Relaxed point defects in Nb5VGe5 (I222)

Each is one defect in a periodic cell, named by the atoms that it adds and removes. Nearby atoms may have rearranged, and its site needn't be the most stable one. Unless it was free, the lattice is the bulk crystal's, which may come from another functional.

One interstitial O atom (Ge20Nb20OV4, net moment 0.3 μB), relaxed in r2SCAN with the lattice free:
45
Lattice="0.0001 -7.9074 -5.1669 -0.0001 7.9512 -5.2362 8.7108 -3.9755 2.6181" pbc="T T T"
Ge 3.807 -1.613 -9.145
Nb 1.148 -1.802 -8.944
V 3.299 -3.936 -7.762
Ge 8.654 -3.912 -7.778
O 1.64 0.036 -7.782
Nb 1.148 1.874 -6.621
Ge 1.148 4.697 -6.556
Nb 1.146 -5.842 -6.452
Nb 5.974 -4.888 -6.535
Ge 1.184 -3.087 -6.492
Ge 4.996 -2.374 -6.5
Nb 7.522 -1.864 -6.536
Nb 2.791 -0.87 -6.365
Ge 3.807 1.685 -6.419
V 5.418 -7.85 -5.154
Nb 3.306 -3.94 -5.164
Ge 8.052 -3.94 -5.164
V 5.417 -0.029 -5.174
Nb 3.285 3.989 -5.199
Nb 2.791 -7.01 -3.963
Ge 7.529 -8.684 -3.908
Nb 1.146 -2.038 -3.877
Ge 7.588 -0.782 -3.896
Nb 2.542 0.901 -3.902
Nb 7.552 1.949 -3.898
Ge 4.953 2.367 -3.911
Nb 7.522 -6.016 -3.792
Ge 4.996 -5.506 -3.829
Ge 1.184 -4.793 -3.836
Nb 5.974 -2.992 -3.793
Ge 3.702 -1.562 -3.8
Ge 1.148 3.282 -3.842
V 3.299 -3.944 -2.566
Ge 0.036 0.014 -2.581
Nb 5.434 0.014 -2.581
Nb 5.386 -7.915 -2.546
Ge 8.654 -3.967 -2.55
Ge 3.702 1.59 -1.361
Nb 6.176 -4.821 -1.269
Nb 7.552 -1.921 -1.264
Nb 2.542 -0.873 -1.259
Ge 7.588 0.81 -1.266
Ge 7.529 -7.147 -1.184
Ge 4.953 -2.339 -1.25
Nb 6.176 -3.103 1.344
